Relaxed structures from a DFT study of the gas-phase ligand exchange MoO2I2 + BH3 → MoH(O)2I + BH2I

They can include metastable forms and fragments. Learned potentials proposed many of the starting structures.

An intermediate (1 B, 3 H, 2 I, 1 Mo and 2 O atoms, singlet), relaxed in ωB97X-D3(BJ):
9
pbc="F F F"
Mo -0.887 -0.454 0.324
I -1.611 1.834 1.37
I 1.087 -1.763 -1.077
O -0.945 -1.501 1.614
O -2.138 -0.816 -0.708
B 1.156 0.445 -0.465
H 1.053 0.363 0.759
H 2.143 1.01 -0.807
H 0.142 0.882 -1.011
